Relaxed point defects in ZnGeAsP (Cc)

Each is one defect in a periodic cell, named by the atoms that it adds and removes. Nearby atoms may have rearranged, and its site needn't be the most stable one. Unless it was free, the lattice is the bulk crystal's, which may come from another functional.

One P vacancy (As12Ge12P11Zn12, charge -3), loosely relaxed in r2SCAN+rVV10:
47
Lattice="3.9056 7.8349 -5.4407 -3.9056 7.8349 5.4407 7.857 3.9175 5.4739" pbc="T T T"
Ge 5.53 7.953 -3.329
Zn 2.014 6.748 -2.698
P 3.992 6.964 -1.482
P 7.878 10.731 -1.353
As 3.876 10.776 -1.287
Zn 4.059 5.036 -0.129
Zn 7.945 8.716 -0.086
Ge 3.841 8.703 0.004
Zn 0.065 8.865 0.037
Ge 0.022 12.689 0.044
Ge 7.753 12.656 0.01
Zn 3.89 12.837 0.107
Zn 0.196 0.909 0.195
As 2.033 4.815 1.348
P 1.979 8.838 1.41
As 5.904 8.766 1.355
P 5.87 12.702 1.406
As 9.752 12.691 1.367
As 1.919 13.137 1.522
Ge 1.922 6.87 2.73
Zn 2.061 10.848 2.74
Ge 5.849 10.768 2.731
Zn 2.012 2.738 2.82
Zn -1.856 6.718 2.797
Zn 6.023 6.719 2.752
Ge -1.933 10.791 2.751
Zn 5.859 14.647 2.828
Ge 9.737 14.677 2.764
As 3.687 14.622 3.914
As 3.951 6.825 4.076
P 0.064 6.867 4.124
As 0.051 10.731 4.123
As 7.846 10.732 4.135
P 3.973 10.785 4.124
P 7.84 14.693 4.139
P 7.923 6.758 4.195
Ge 3.992 12.766 5.413
Ge 7.84 8.705 5.495
Zn 3.982 8.854 5.474
Ge -0.308 8.715 5.614
As 1.928 8.762 6.764
P 5.914 8.757 6.848
P 2.034 12.697 6.76
P 5.899 16.59 6.821
As 5.933 12.666 6.906
Ge 1.959 10.777 8.097
As 3.917 10.757 9.555

One P vacancy (As12Ge12P11Zn12, charge +1), loosely relaxed in r2SCAN+rVV10:
47
Lattice="3.9056 7.8349 -5.4407 -3.9056 7.8349 5.4407 7.857 3.9175 5.4739" pbc="T T T"
Zn 2.047 6.731 -2.673
P 3.994 6.865 -1.382
As 3.887 10.736 -1.367
P 7.897 10.751 -1.347
Zn 4.014 4.931 0.01
Ge 3.879 8.739 0.026
Zn 7.931 8.839 0.023
Zn 0.064 8.893 -0.009
Ge 7.799 12.666 0.014
Zn 3.983 12.797 -0.01
As 1.964 4.957 1.348
P 1.96 8.815 1.371
As 5.894 8.808 1.368
As 1.969 12.746 1.378
P 5.897 12.712 1.362
As 9.79 12.689 1.44
Zn -1.849 6.773 2.701
Zn 5.958 6.792 2.727
Ge 5.86 10.814 2.724
Zn 5.983 14.647 2.693
Ge 9.759 14.737 2.728
Ge 1.985 14.797 2.666
Ge 1.904 6.941 2.806
Zn 2.016 10.678 2.798
Zn 2.032 3.118 2.887
As 3.948 6.844 4.107
P -0.023 6.908 4.138
P 7.881 6.923 4.09
As -0.025 10.736 4.142
P 3.957 10.795 4.096
As 7.858 10.782 4.11
As 3.968 14.699 4.06
P 7.866 14.707 4.092
Zn 7.633 4.977 5.258
Ge 3.894 12.69 5.445
Ge 7.797 8.792 5.477
Zn 3.97 8.869 5.456
Ge 7.827 16.585 5.477
Ge -0.344 8.746 5.675
As 1.881 8.814 6.749
P 5.89 8.796 6.819
P 2.01 12.718 6.818
As 5.899 12.729 6.816
P 5.928 16.626 6.833
Ge 1.969 10.779 8.138
Ge 5.894 14.726 8.186
As 3.983 10.743 9.526

One P vacancy (As12Ge12P11Zn12, charge -1), loosely relaxed in r2SCAN+rVV10:
47
Lattice="3.9056 7.8349 -5.4407 -3.9056 7.8349 5.4407 7.857 3.9175 5.4739" pbc="T T T"
Zn 2.057 6.738 -2.65
P 7.877 10.733 -1.359
P 3.945 6.832 -1.291
As 3.871 10.747 -1.294
Zn 4.018 4.894 -0.021
Ge 3.839 8.706 0.036
Zn 7.945 8.812 0.01
Zn 0.075 8.899 0.015
Ge 7.796 12.647 0.014
Ge 0.023 12.703 0.031
Zn 3.966 12.832 0.059
As 1.978 4.826 1.355
P 1.972 8.803 1.41
As 5.888 8.8 1.362
P 5.91 12.707 1.402
As 9.802 12.692 1.436
As 1.967 12.935 1.45
Zn -1.802 6.757 2.718
Zn 5.97 6.768 2.721
Ge 1.923 6.862 2.748
Ge -1.9 10.832 2.698
Zn 2.056 10.791 2.694
Ge 5.856 10.793 2.74
Zn 5.935 14.672 2.738
Ge 1.86 15.19 2.666
Zn 1.978 2.888 2.849
Ge 9.762 14.737 2.752
As 3.953 6.824 4.098
P 0.06 6.875 4.117
P 7.916 6.923 4.067
As 0.067 10.728 4.068
P 3.952 10.773 4.1
As 7.856 10.783 4.125
As 3.883 14.678 4.053
P 7.861 14.728 4.113
Zn 7.674 4.982 5.262
Ge 3.906 12.697 5.433
Ge -0.408 8.774 5.539
Ge 7.816 8.775 5.477
Zn 3.942 8.856 5.464
As 1.842 8.793 6.725
P 5.89 8.781 6.812
P 2.011 12.689 6.815
As 5.904 12.721 6.835
P 5.938 16.646 6.821
Ge 1.959 10.755 8.121
As 3.98 10.741 9.511

One P vacancy (As12Ge12P11Zn12, charge -2, atomic moments summing to 0.5 μB), loosely relaxed in r2SCAN+rVV10:
47
Lattice="3.9056 7.8349 -5.4407 -3.9056 7.8349 5.4407 7.857 3.9175 5.4739" pbc="T T T"
Zn 2.015 6.773 -2.718
P 3.917 6.865 -1.356
P 7.863 10.733 -1.383
As 3.864 10.746 -1.312
Zn 4.037 4.942 -0.05
Ge 3.851 8.703 0.029
Zn 7.923 8.786 -0.045
Zn 0.049 8.874 0.019
Ge -0.006 12.688 0.009
Ge 7.792 12.653 0.003
Zn 3.934 12.835 0.047
Zn 0.382 0.978 0.235
As 1.984 4.86 1.337
As 9.851 12.701 1.343
P 1.968 8.822 1.391
As 5.9 8.77 1.384
P 5.888 12.708 1.383
As 1.927 12.959 1.438
Ge 1.712 15.32 2.465
Ge 1.913 6.889 2.744
Ge -1.94 10.826 2.726
Zn 2.053 10.806 2.704
Ge 5.84 10.792 2.726
Zn 5.889 14.667 2.746
Ge 9.735 14.689 2.736
Zn 1.969 2.88 2.799
Zn -1.865 6.742 2.758
Zn 6.029 6.725 2.786
As 3.776 14.681 3.964
As 3.948 6.829 4.084
P 0.041 6.892 4.113
As 0.055 10.741 4.075
P 3.952 10.785 4.104
As 7.84 10.759 4.109
P 7.834 14.698 4.109
P 7.945 6.787 4.193
Ge 3.921 12.738 5.413
Ge 7.813 8.74 5.468
Zn 3.962 8.864 5.465
Ge -0.389 8.782 5.561
As 1.883 8.797 6.738
P 5.894 8.772 6.83
P 2.018 12.701 6.805
P 5.901 16.623 6.808
As 5.897 12.708 6.862
Ge 1.983 10.775 8.131
As 3.959 10.798 9.599

One P vacancy (As12Ge12P11Zn12, charge -4, atomic moments summing to 0.6 μB), loosely relaxed in r2SCAN+rVV10:
47
Lattice="3.9056 7.8349 -5.4407 -3.9056 7.8349 5.4407 7.857 3.9175 5.4739" pbc="T T T"
Zn 2.081 6.723 -2.659
P 4.07 6.962 -1.486
As 3.891 10.78 -1.265
P 7.854 10.752 -1.331
Zn 4.024 5.06 -0.11
Zn 7.949 8.715 -0.087
Ge -0.014 4.798 0.025
Ge 3.816 8.68 -0.017
Zn 0.059 8.849 0.044
Ge 0.033 12.617 0.046
Ge 7.772 12.654 0.032
Zn 3.836 12.786 0.14
Zn 0.175 0.954 0.17
As 5.885 8.781 1.337
As 2.014 4.842 1.382
P 1.967 8.805 1.424
P 5.859 12.686 1.396
As 9.77 12.687 1.401
As 1.868 13.008 1.532
Ge 1.855 16.091 1.884
Zn 5.989 6.737 2.722
Ge 1.894 6.87 2.749
Zn 2.031 10.825 2.669
Ge 5.832 10.766 2.74
Zn 1.998 2.744 2.774
Zn -1.858 6.702 2.818
Ge -1.945 10.781 2.761
Zn 5.845 14.623 2.815
Ge 9.759 14.667 2.802
As 3.685 14.635 3.9
As 3.937 6.831 4.094
As 0.051 10.745 4.125
As 7.852 10.725 4.12
P 3.938 10.79 4.119
P 7.815 14.649 4.109
P 7.883 6.783 4.169
P 0.05 6.856 4.172
Ge 3.981 12.784 5.404
Zn 3.994 8.871 5.483
Ge -0.243 8.742 5.605
As 1.952 8.774 6.784
P 2.026 12.682 6.772
P 5.906 16.577 6.825
P 5.92 8.737 6.861
As 5.923 12.649 6.917
Ge 1.953 10.778 8.143
As 3.922 10.73 9.586

One As vacancy (As11Ge12P12Zn12, charge -3), loosely relaxed in r2SCAN+rVV10:
47
Lattice="3.9056 7.8349 -5.4407 -3.9056 7.8349 5.4407 7.857 3.9175 5.4739" pbc="T T T"
Zn 2.005 6.804 -2.764
P 8.065 10.916 -1.526
P 3.914 6.869 -1.35
As 3.94 10.776 -1.363
Zn 0.055 1.016 -0.06
Zn 7.845 9.132 -0.052
Ge 7.706 12.68 -0.067
Zn 4.054 4.944 0.021
Ge 3.865 8.779 0.012
Zn 0.044 8.907 -0.007
Zn 3.948 12.825 -0.004
As 9.757 12.743 1.326
As 1.99 4.893 1.377
P 1.951 8.805 1.378
As 5.871 8.783 1.399
As 1.945 12.723 1.396
P 5.824 12.712 1.426
Ge 9.806 14.731 2.697
Ge 1.904 14.786 2.682
Zn 2.137 2.818 2.762
Zn 5.847 6.666 2.803
Zn -1.88 6.762 2.768
Ge 1.916 6.895 2.773
Zn 1.975 10.706 2.785
Ge 5.765 10.816 2.768
Zn 5.932 14.456 2.93
P 0.012 6.911 4.103
P 7.846 6.889 4.08
As -0.05 10.735 4.133
As 7.825 10.787 4.09
As 3.877 14.831 4.12
P 7.907 14.77 4.102
As 3.861 7.03 4.242
P 3.887 10.803 4.177
Ge 7.829 16.709 5.439
Ge 7.831 8.777 5.473
Ge 3.834 12.749 5.464
Ge 0.251 8.774 5.648
Zn 3.729 9.066 5.801
P -1.93 8.804 6.737
P 5.916 8.804 6.807
As 5.871 12.729 6.817
P 5.879 16.656 6.768
P 2.009 12.471 6.88
Ge 2.177 10.067 7.616
Ge 5.865 14.755 8.161
As 3.877 10.777 9.428

One As vacancy (As11Ge12P12Zn12, charge +1), relaxed in r2SCAN+rVV10:
47
Lattice="3.9056 7.8349 -5.4407 -3.9056 7.8349 5.4407 7.857 3.9175 5.4739" pbc="T T T"
Zn 1.992 6.774 -2.733
P 3.899 6.897 -1.373
As 3.894 10.789 -1.36
P 7.839 10.767 -1.415
Zn 0.061 1.072 -0.038
Zn 3.967 5.003 -0.022
Ge 3.849 8.78 -0.002
Zn 0.042 8.895 0.008
Zn 7.904 8.912 0.014
Ge 7.816 12.671 -0.018
Zn 3.941 12.827 -0.017
P 5.874 12.659 1.31
As 1.955 4.893 1.376
P 1.952 8.802 1.37
As 5.862 8.778 1.358
As 1.937 12.723 1.358
As 9.8 12.712 1.363
Zn 1.984 2.837 2.708
Zn 5.921 6.764 2.747
Ge 1.877 6.908 2.734
Zn 1.97 10.706 2.728
Ge 5.825 10.775 2.742
Ge 1.89 14.741 2.693
Ge 9.769 14.718 2.734
Zn -1.872 6.86 2.83
Zn 5.961 14.329 2.887
As 3.885 6.855 4.105
P 7.833 6.892 4.101
As 0.01 10.777 4.148
P 3.894 10.822 4.099
As 7.83 10.791 4.109
As 3.905 14.728 4.07
P 7.871 14.727 4.095
P 0.056 6.957 4.183
Zn 4.248 8.889 5.336
Ge 7.814 8.795 5.48
Ge 3.89 12.72 5.47
Ge 7.787 16.626 5.468
Ge 0.197 8.859 5.676
P -1.91 8.773 6.757
P 1.96 12.69 6.795
P 5.896 16.615 6.84
P 5.934 8.843 6.915
As 5.888 12.736 6.852
Ge 1.874 10.686 8.01
Ge 5.866 14.728 8.226
As 3.852 10.738 9.478

One As vacancy (As11Ge12P12Zn12, charge -1), loosely relaxed in r2SCAN+rVV10:
47
Lattice="3.9056 7.8349 -5.4407 -3.9056 7.8349 5.4407 7.857 3.9175 5.4739" pbc="T T T"
Zn 1.999 6.788 -2.725
P 3.918 6.865 -1.354
As 3.917 10.759 -1.372
P 7.9 10.83 -1.4
Zn 3.93 12.81 -0.053
Zn 0.146 1.101 0.033
Zn 4.023 4.944 -0.006
Ge 3.845 8.764 0.004
Zn 0.017 8.938 0.009
Zn 7.881 8.974 0.016
Ge 7.811 12.671 0
As 1.953 4.875 1.335
P 5.861 12.726 1.323
P 1.937 8.798 1.371
As 5.85 8.801 1.389
P 9.796 8.804 1.39
As 1.949 12.728 1.381
As 9.816 12.737 1.379
Zn 2.061 2.829 2.724
Ge 1.827 6.858 2.7
Zn 1.929 10.709 2.747
Ge 5.8 10.824 2.737
Ge 9.766 14.727 2.735
Ge 1.906 14.774 2.686
Zn 5.913 6.746 2.752
Zn -1.965 6.8 2.758
Zn 5.95 14.429 2.882
As 3.839 6.841 4.083
P -0.044 6.876 4.054
P 7.83 6.904 4.11
P 3.872 10.847 4.1
As 7.815 10.823 4.103
As 3.889 14.753 4.098
P 7.869 14.787 4.112
As -0.02 10.705 4.172
Zn 4.153 8.869 5.306
Ge 7.794 8.804 5.459
Ge 3.845 12.739 5.491
Ge 7.812 16.703 5.478
Ge 0.345 8.683 5.602
P -1.807 8.797 6.76
P 5.88 8.812 6.845
As 5.859 12.744 6.844
P 1.973 12.631 6.873
Ge 1.988 10.475 8.022
Ge 5.874 14.744 8.224
As 3.891 10.858 9.577

One As vacancy (As11Ge12P12Zn12, charge -2, atomic moments summing to 0.5 μB), loosely relaxed in r2SCAN+rVV10:
47
Lattice="3.9056 7.8349 -5.4407 -3.9056 7.8349 5.4407 7.857 3.9175 5.4739" pbc="T T T"
Zn 1.995 6.784 -2.74
P 8.033 10.839 -1.532
P 3.911 6.861 -1.351
As 3.934 10.759 -1.377
Ge 7.785 12.667 -0.081
Zn 0.068 1.069 -0.011
Zn 4.023 4.937 0.006
Ge 3.854 8.77 0.008
Zn 0.038 8.921 0.005
Zn 7.895 9.041 -0.042
Zn 3.94 12.807 -0.03
P 5.86 12.668 1.345
As 1.968 4.892 1.371
P 1.948 8.8 1.381
As 5.874 8.791 1.371
As 1.946 12.715 1.384
As 9.776 12.726 1.355
Zn 2.109 2.819 2.728
Zn -1.895 6.769 2.748
Ge 9.788 14.727 2.708
Ge 1.89 14.774 2.672
Zn 5.867 6.749 2.792
Ge 1.896 6.882 2.76
Zn 1.961 10.705 2.778
Ge 5.765 10.798 2.767
Zn 5.957 14.391 2.871
P -0.008 6.884 4.079
P 7.836 6.903 4.098
As 7.813 10.804 4.101
As 3.897 14.797 4.064
P 7.886 14.77 4.094
As 3.849 7 4.225
As -0.033 10.708 4.16
P 3.866 10.809 4.178
Ge 7.806 8.794 5.473
Ge 3.851 12.768 5.452
Ge 7.819 16.694 5.45
Ge 0.265 8.708 5.635
Zn 3.725 9.042 5.777
P -1.903 8.794 6.738
P 5.879 8.8 6.816
As 5.864 12.739 6.826
P 5.893 16.638 6.801
P 2.003 12.609 6.861
Ge 2.194 10.347 7.769
Ge 5.871 14.743 8.199
As 3.926 10.824 9.512

One Zn vacancy (As12Ge12P12Zn11, charge -2), loosely relaxed in r2SCAN+rVV10:
47
Lattice="3.9056 7.8349 -5.4407 -3.9056 7.8349 5.4407 7.857 3.9175 5.4739" pbc="T T T"
Zn 2.046 6.893 -2.838
P 3.934 6.873 -1.375
As 3.9 10.771 -1.375
P 7.817 10.781 -1.39
Zn 3.984 4.972 0.014
Ge 3.884 8.767 -0.006
Zn 0.031 8.887 0.007
Zn 7.914 8.9 0.016
Ge 7.842 12.654 0.032
Zn 3.965 12.8 -0.003
As 10.006 12.776 1.154
As 1.939 4.885 1.363
P 1.97 8.781 1.36
As 5.887 8.783 1.398
As 1.947 12.711 1.373
P 5.894 12.7 1.357
Zn 2 2.777 2.654
Ge 1.918 6.884 2.73
Zn 2.023 10.686 2.736
Ge 5.85 10.813 2.73
Zn 5.953 14.601 2.739
Ge 9.753 14.668 2.68
Ge 1.941 14.765 2.681
Zn -2.001 6.805 2.817
Zn 6.022 6.759 2.823
As 3.92 6.837 4.109
P 0.004 6.892 4.091
As -0.006 10.768 4.092
P 3.945 10.783 4.109
As 7.876 10.802 4.07
As 3.925 14.686 4.104
P 7.869 14.705 4.101
P 7.891 6.757 4.258
Ge 7.798 8.764 5.434
Ge 7.817 16.645 5.42
Ge -0.095 8.775 5.489
Zn 4 8.866 5.486
Ge 3.891 12.688 5.476
P -2.098 8.746 6.678
As 1.953 8.801 6.821
P 1.986 12.704 6.842
P 5.926 16.641 6.821
P 5.907 8.828 6.865
As 5.88 12.744 6.877
Ge 1.987 10.787 8.216
Ge 5.798 14.774 8.233
As 3.878 10.959 9.746

One Ge vacancy (As12Ge11P12Zn12, charge -4), relaxed in r2SCAN+rVV10:
47
Lattice="3.9056 7.8349 -5.4407 -3.9056 7.8349 5.4407 7.857 3.9175 5.4739" pbc="T T T"
Zn 2.014 6.799 -2.723
P 7.859 10.814 -1.402
P 3.908 6.834 -1.314
As 3.919 10.761 -1.345
Zn 4.033 4.819 -0.114
Zn 3.947 12.867 -0.07
Ge 3.811 8.748 0.013
Zn 7.876 8.899 -0.04
Ge 7.792 12.698 -0.023
Zn 0.175 1.089 0.112
Zn 0.037 8.914 0.052
As 2.014 4.846 1.326
P 9.779 8.833 1.347
P 1.952 8.769 1.435
As 5.853 8.828 1.37
As 1.955 12.714 1.405
P 5.881 12.733 1.356
As 9.797 12.759 1.38
Zn 2.01 2.737 2.63
Zn 5.95 14.784 2.597
Zn 5.963 6.771 2.745
Ge 5.816 10.848 2.743
Ge 1.857 14.828 2.658
Zn -1.758 6.767 2.821
Ge 1.81 6.798 2.768
Ge -1.87 10.898 2.792
Ge 9.751 14.747 2.771
Zn 1.862 10.713 2.852
As 3.906 14.699 4.032
As 3.908 6.884 4.073
P 7.88 6.882 4.104
P 3.907 10.79 4.113
As 7.836 10.791 4.12
P 7.813 14.735 4.111
P 0.08 7.023 4.215
As -0.066 10.493 4.296
Ge 7.831 8.76 5.485
Ge 3.913 12.722 5.455
Ge 7.825 16.659 5.474
Zn 3.885 8.885 5.576
As 1.706 8.892 6.612
P -1.726 8.733 6.686
P 5.9 8.805 6.833
P 2.005 12.703 6.817
As 5.88 12.766 6.899
Ge 2.011 10.72 8.111
As 3.98 10.838 9.57

One Ge vacancy (As12Ge11P12Zn12, charge -3, atomic moments summing to 0.6 μB), relaxed in r2SCAN+rVV10:
47
Lattice="3.9056 7.8349 -5.4407 -3.9056 7.8349 5.4407 7.857 3.9175 5.4739" pbc="T T T"
Zn 2.009 6.789 -2.73
P 7.872 10.809 -1.386
P 3.89 6.822 -1.307
As 3.927 10.8 -1.342
Zn 4.013 4.825 -0.037
Ge 3.841 8.762 0.01
Zn 0.03 8.915 0.019
Zn 7.89 8.892 -0.02
Ge 7.792 12.698 -0.017
Zn 3.949 12.912 0.004
Zn 0.165 1.086 0.121
As 1.983 4.841 1.358
P 1.959 8.786 1.39
As 5.866 8.822 1.377
As 1.939 12.732 1.418
P 5.891 12.75 1.37
As 9.797 12.752 1.381
Zn 5.948 14.796 2.606
Zn 2.028 2.73 2.66
Zn 5.96 6.769 2.747
Ge 1.846 6.854 2.746
Ge 5.817 10.846 2.736
Ge 1.85 14.829 2.687
Zn -1.824 6.775 2.762
Zn 1.916 10.698 2.818
Ge -1.89 10.849 2.78
Ge 9.758 14.744 2.771
As 3.905 14.705 4.039
As 3.914 6.888 4.082
P 7.876 6.869 4.111
P 0.03 7.039 4.136
P 3.92 10.788 4.111
As 7.835 10.789 4.108
P 7.818 14.74 4.101
As -0.016 10.461 4.262
Ge 3.894 12.723 5.441
Ge 7.825 8.765 5.474
Ge 7.823 16.651 5.468
Zn 3.893 8.893 5.58
As 1.715 8.898 6.609
P -1.745 8.725 6.702
P 5.902 8.791 6.823
P 2.002 12.686 6.828
P 5.891 16.643 6.807
As 5.87 12.752 6.858
Ge 2.012 10.708 8.126
As 3.974 10.837 9.578

One interstitial P atom (As12Ge12P13Zn12, charge +1), loosely relaxed in r2SCAN+rVV10:
49
Lattice="3.9056 7.8349 -5.4407 -3.9056 7.8349 5.4407 7.857 3.9175 5.4739" pbc="T T T"
Zn 2.087 6.859 -2.778
P 3.943 6.896 -1.355
As 3.868 10.786 -1.394
P 7.763 10.805 -1.374
Ge 7.662 12.733 -0.083
Zn 3.949 4.989 0.002
Ge 3.828 8.811 -0.017
Zn 7.887 8.926 0.028
Zn 3.937 12.78 0.002
Zn 0.03 8.981 0.065
P -0.296 2.373 0.441
As 1.915 4.894 1.32
As 5.832 8.894 1.329
As 9.67 12.878 1.3
P 5.869 4.888 1.371
P 1.945 8.797 1.373
P 9.765 8.818 1.439
As 1.947 12.659 1.398
P 5.831 12.777 1.362
P 2.267 16.431 1.569
Zn 1.94 2.825 2.65
Zn 5.752 6.843 2.599
Zn -1.873 6.795 2.749
Ge 1.873 6.883 2.689
Ge 5.809 10.886 2.709
Zn 1.971 10.664 2.771
Zn 5.932 14.645 2.767
Ge 9.691 14.859 2.768
Ge 2.039 14.566 2.876
P 7.604 7.22 3.994
As 7.858 11.05 4.006
P 0.015 6.853 4.1
As 3.845 6.917 4.068
P 3.922 10.818 4.093
As -0.056 10.756 4.15
As 3.993 14.651 4.234
P 7.816 14.727 4.151
Zn 4.011 8.934 5.444
Ge 7.781 9.086 5.394
Zn -3.294 8.196 5.541
Ge 0.089 8.721 5.472
Ge 3.921 12.65 5.531
Ge 7.772 16.552 5.537
P 5.895 8.905 6.787
As 2.051 8.833 6.851
As 5.884 12.724 6.92
Ge 1.86 10.848 8.173
Ge 5.789 14.74 8.245
As 3.899 10.574 9.474

One interstitial P atom (As12Ge12P13Zn12, charge +3), loosely relaxed in r2SCAN+rVV10:
49
Lattice="3.9056 7.8349 -5.4407 -3.9056 7.8349 5.4407 7.857 3.9175 5.4739" pbc="T T T"
Zn 1.993 6.711 -2.66
As 3.861 10.688 -1.394
P 3.9 6.81 -1.328
P 8.008 10.786 -1.221
Zn 4.022 4.916 0.024
Ge 3.897 8.679 0.04
Zn 0.033 8.849 0.032
Ge 7.811 12.744 0.014
Zn 4.044 12.877 0.002
Zn 7.885 8.833 0.054
As 1.949 4.987 1.342
P 1.968 8.81 1.345
As 1.975 12.677 1.33
As 5.885 8.79 1.394
P 9.774 8.785 1.417
P 5.915 12.676 1.378
P 1.968 16.58 1.444
As 9.75 12.729 1.523
P 0.349 2.405 1.665
Zn -1.854 6.792 2.703
Zn 5.922 6.754 2.712
Zn 2.061 10.684 2.733
Ge 5.828 10.785 2.747
Zn 5.866 14.584 2.712
Zn 2.385 3.086 2.801
Ge 1.939 6.961 2.756
Ge 1.898 14.615 2.799
Ge 9.559 14.798 2.821
As -0.007 10.817 4.029
P 0.013 6.91 4.08
As 3.944 6.891 4.1
P 7.825 6.88 4.092
P 3.931 10.784 4.108
As 7.815 10.78 4.123
As 3.908 14.679 4.12
P 7.71 14.669 4.174
Zn 7.789 4.813 5.241
Ge -0.004 8.856 5.374
Ge 7.757 8.772 5.467
Zn 3.959 8.896 5.471
Ge 3.885 12.669 5.461
Ge 7.765 16.549 5.526
As 1.924 8.781 6.823
P 5.862 8.809 6.845
P 1.993 12.687 6.828
As 5.867 12.711 6.844
Ge 1.975 10.788 8.151
Ge 5.831 14.71 8.175
As 3.966 10.625 9.511

One interstitial P atom (As12Ge12P13Zn12, charge -1), loosely relaxed in r2SCAN+rVV10:
49
Lattice="3.9056 7.8349 -5.4407 -3.9056 7.8349 5.4407 7.857 3.9175 5.4739" pbc="T T T"
Zn 1.996 6.919 -2.554
P 7.859 10.767 -1.475
As 3.863 10.791 -1.43
P 3.977 6.949 -1.339
Ge 7.824 12.611 -0.074
Zn 3.835 12.818 -0.076
Zn 4.024 5.023 -0.005
Ge 3.891 8.832 0.001
Zn 7.946 8.942 -0.011
Zn -0.012 8.875 0.285
Ge -0.183 12.824 0.299
P 5.829 12.489 1.151
As 9.882 12.545 1.212
P 1.928 0.983 1.311
As 1.995 4.936 1.327
As 5.91 8.767 1.348
P 2.011 8.823 1.406
As 1.939 12.817 1.448
P 9.649 8.98 1.59
Zn 5.833 14.439 2.298
Ge 9.922 14.586 2.426
Zn 1.999 2.886 2.657
Zn 5.961 6.748 2.714
Ge 1.953 6.906 2.733
Zn 2.043 10.753 2.737
Ge 5.87 10.775 2.702
Zn -1.88 6.561 2.753
Ge 2.02 14.818 2.778
P 7.874 15.361 2.888
As -0.039 10.87 4.009
As 3.955 6.832 4.093
P 0.02 6.923 4.066
P 7.869 6.933 4.086
P 3.969 10.807 4.072
As 7.815 10.986 4.149
As 4.132 14.743 4.056
P 7.196 14.77 4.799
Zn 7.968 4.938 5.31
Ge -0.111 8.887 5.347
Ge 7.912 8.894 5.344
Zn 4.063 8.891 5.43
Ge 3.973 12.713 5.437
As 1.911 8.826 6.632
P 6.064 8.757 6.672
P 2.037 12.698 6.772
As 5.793 12.622 7.026
Ge 1.994 10.759 8.091
Ge 5.81 14.778 8.146
As 3.965 10.683 9.532

One interstitial P atom (As12Ge12P13Zn12, charge -3), loosely relaxed in r2SCAN+rVV10:
49
Lattice="3.9056 7.8349 -5.4407 -3.9056 7.8349 5.4407 7.857 3.9175 5.4739" pbc="T T T"
Zn 2.014 6.91 -2.535
Ge 1.596 9.709 -2.09
As 3.763 10.816 -1.554
P 7.812 10.797 -1.489
P 4.014 7.003 -1.331
Zn 3.838 12.801 -0.15
Ge 7.846 12.629 -0.061
Zn 4.034 5.065 -0.02
Ge 3.967 8.936 -0.005
Zn 7.937 8.992 0.007
Zn 0.095 9.018 0.154
P 5.819 12.55 1.134
As 9.862 12.56 1.222
As 1.977 4.986 1.275
P 2.054 8.849 1.398
As 5.935 8.794 1.393
As 1.936 12.851 1.413
P 9.636 8.998 1.622
Zn 5.932 14.526 2.27
Zn 1.95 2.947 2.611
Zn -1.893 6.559 2.656
Zn 5.971 6.76 2.749
Ge 1.974 6.935 2.719
Zn 2.045 10.783 2.721
Ge 5.892 10.832 2.699
Ge 2.06 14.84 2.778
P 8.03 15.324 2.894
P 0.015 6.951 4.025
As -0.036 10.896 4.003
As 3.954 6.874 4.12
P 7.871 6.976 4.116
P 3.978 10.855 4.058
As 4.214 14.798 4.059
As 7.808 10.969 4.169
P 7.09 14.949 4.804
Zn 7.939 5.002 5.348
Ge -0.092 8.899 5.331
Ge 7.756 8.911 5.431
Ge 4.017 12.754 5.436
Zn 4.196 8.98 5.475
Ge 7.641 16.883 5.772
As 1.945 8.883 6.6
P -1.958 8.843 6.739
P 2.06 12.733 6.76
P 6.026 8.576 6.869
As 5.88 12.641 6.972
Ge 1.968 10.796 8.097
Ge 5.799 14.779 8.136
As 3.965 10.772 9.509

One interstitial P atom (As12Ge12P13Zn12, charge +2, atomic moments summing to 0.6 μB), loosely relaxed in r2SCAN+rVV10:
49
Lattice="3.9056 7.8349 -5.4407 -3.9056 7.8349 5.4407 7.857 3.9175 5.4739" pbc="T T T"
Zn 1.972 6.735 -2.683
P 3.892 6.856 -1.354
As 3.86 10.736 -1.323
P 7.966 10.771 -1.243
Zn 4.017 4.98 0.01
Zn 0.04 8.845 0.019
Ge 7.769 12.723 0.021
Zn 4.02 12.891 0.02
Ge 3.893 8.713 0.051
Zn 7.885 8.831 0.058
As 1.978 5.035 1.342
As 1.964 12.678 1.336
P 1.963 8.841 1.354
As 5.882 8.79 1.405
P 9.788 8.786 1.408
P 5.884 12.684 1.393
As 9.752 12.694 1.437
P 1.939 16.504 1.388
P 0.356 2.216 1.831
Zn -1.848 6.777 2.7
Zn 5.93 6.757 2.721
Ge 1.94 6.987 2.743
Zn 2.055 10.701 2.742
Zn 5.877 14.599 2.724
Zn 2.328 3.167 2.796
Ge 5.836 10.788 2.76
Ge 1.9 14.615 2.783
Ge 9.592 14.762 2.781
P 0.019 6.918 4.083
As 3.936 6.874 4.1
P 7.841 6.873 4.073
As 7.823 10.747 4.144
As -0.003 10.836 4.055
P 3.934 10.782 4.114
As 3.906 14.672 4.122
P 7.742 14.668 4.154
Zn 7.78 4.835 5.205
Ge -0.003 8.855 5.393
Ge 7.789 8.727 5.494
Zn 3.978 8.885 5.466
Ge 3.892 12.667 5.471
Ge 7.773 16.559 5.502
As 1.943 8.785 6.812
P 5.879 8.793 6.842
P 1.991 12.691 6.825
As 5.882 12.708 6.845
Ge 1.958 10.783 8.147
Ge 5.849 14.715 8.173
As 3.963 10.634 9.483
